Relaxed point defects in Al5Pd5Zn (P3m1)

Each is one defect in a periodic cell, named by the atoms that it adds and removes. Nearby atoms may have rearranged, and its site needn't be the most stable one. Unless it was free, the lattice is the bulk crystal's, which may come from another functional.

One interstitial He atom (Al15HePd15Zn3), relaxed in r2SCAN with the lattice free:
34
Lattice="-6.4056 -3.6983 0 6.4056 -3.6983 0 0 0 10.4929" pbc="T T T"
Al -4.23 -4.953 0.775
Al 0.002 -4.886 0.775
Al -2.172 -1.255 0.775
Pd -2.128 -6.167 1.718
Pd -4.274 -2.468 1.718
Pd 0.002 -2.459 1.718
Al -6.404 -3.698 2.626
Al -2.133 -3.698 2.562
Al 2.137 -3.698 2.562
Pd -4.265 -4.933 3.377
Pd 0.002 -4.927 3.377
Pd -2.137 -1.235 3.377
Zn -2.134 -6.163 4.382
Zn -4.268 -2.465 4.382
Zn 0.002 -2.466 4.382
Pd -6.404 -3.698 5.266
Pd -2.133 -3.698 5.265
Pd 2.137 -3.698 5.265
Al -4.266 -4.932 6.066
Al 0.002 -4.928 6.066
Al -2.135 -1.234 6.066
Pd -2.138 -6.161 7.096
Pd -4.263 -2.462 7.096
Pd 0.002 -2.472 7.096
Al -6.404 -3.698 7.87
Al -2.133 -3.698 7.927
Al 2.137 -3.698 7.927
Pd -4.273 -4.928 8.733
Pd 0.002 -4.936 8.733
Pd -2.129 -1.23 8.733
Al -2.172 -6.142 9.702
Al 0.002 -2.51 9.702
Al -4.23 -2.443 9.702
He -6.404 -3.698 10.491
